Relaxed structures: I4/mmm CaO2(001) on Pnma Cd2GeAs4(001)

5 cells of CaO2(001) on 1 of Cd2GeAs4(001), with [2-10] along [100]; the film is strained by +1.3% and −1.2% in the plane and +0.2% along its normal. The learned potential PET-MAD placed the film on the substrate, for up to three pairs of terminations. DFT then relaxed up to 6 Å on each side of the interface, with the rest of the substrate held and the rest of the film rigid, and the same atoms of each slab alone.

The strained slab of I4/mmm CaO2(001) alone (30 Ca and 60 O atoms), relaxed in r2SCAN+rVV10:
90
Lattice="7.2303 0 0 0 7.4164 0 0 0 32" pbc="T T F"
O 1.228 0.71 6.949
O 4.121 2.193 6.948
O 7.013 3.677 6.948
O 2.675 5.16 6.948
O 5.567 6.643 6.949
Ca 6.283 1.432 7.759
Ca 1.944 2.915 7.757
Ca 4.837 4.398 7.758
Ca 0.499 5.881 7.759
Ca 3.391 7.365 7.758
O 1.22 0.684 8.453
O 4.111 2.167 8.453
O 7.003 3.65 8.453
O 2.665 5.134 8.452
O 5.558 6.618 8.453
O 3.434 0.074 10.281
O 6.326 1.557 10.281
O 1.987 3.041 10.281
O 4.879 4.524 10.281
O 0.542 6.006 10.281
Ca 1.235 0.73 11.006
Ca 4.127 2.213 11.006
Ca 7.019 3.696 11.008
Ca 2.681 5.179 11.009
Ca 5.573 6.663 11.007
O 6.268 1.388 11.762
O 1.93 2.871 11.762
O 4.822 4.354 11.762
O 0.484 5.837 11.762
O 3.376 7.321 11.762
O 1.207 0.646 13.581
O 4.099 2.129 13.581
O 6.992 3.612 13.581
O 2.653 5.096 13.581
O 5.545 6.579 13.581
Ca 6.269 1.388 14.333
Ca 1.931 2.871 14.333
Ca 4.823 4.354 14.333
Ca 0.485 5.837 14.333
Ca 3.377 7.321 14.333
O 1.207 0.646 15.085
O 4.099 2.129 15.085
O 6.991 3.612 15.085
O 2.653 5.096 15.085
O 5.545 6.579 15.085
O 6.269 1.387 16.903
O 1.93 2.871 16.903
O 4.822 4.354 16.903
O 0.484 5.837 16.903
O 3.377 7.321 16.903
Ca 1.208 0.646 17.655
Ca 4.1 2.129 17.655
Ca 6.992 3.612 17.655
Ca 2.654 5.096 17.655
Ca 5.546 6.579 17.655
O 6.268 1.388 18.407
O 1.93 2.871 18.407
O 4.822 4.354 18.407
O 0.484 5.837 18.407
O 3.376 7.321 18.407
O 1.207 0.646 20.225
O 4.099 2.129 20.225
O 6.992 3.612 20.225
O 2.653 5.096 20.225
O 5.545 6.579 20.225
Ca 6.261 1.386 20.961
Ca 1.923 2.869 20.961
Ca 4.815 4.353 20.961
Ca 0.477 5.836 20.961
Ca 3.369 7.319 20.961
O 1.194 0.647 21.723
O 4.087 2.13 21.723
O 6.979 3.613 21.723
O 2.64 5.096 21.723
O 5.533 6.58 21.723
O 6.27 1.384 23.574
O 1.932 2.867 23.574
O 4.824 4.351 23.574
O 0.486 5.834 23.574
O 3.378 7.317 23.574
Ca 1.207 0.638 24.262
Ca 4.099 2.121 24.262
Ca 6.991 3.605 24.262
Ca 2.653 5.088 24.262
Ca 5.545 6.571 24.262
O 6.265 1.375 25.083
O 1.927 2.858 25.083
O 4.819 4.342 25.083
O 0.481 5.825 25.083
O 3.373 7.308 25.083
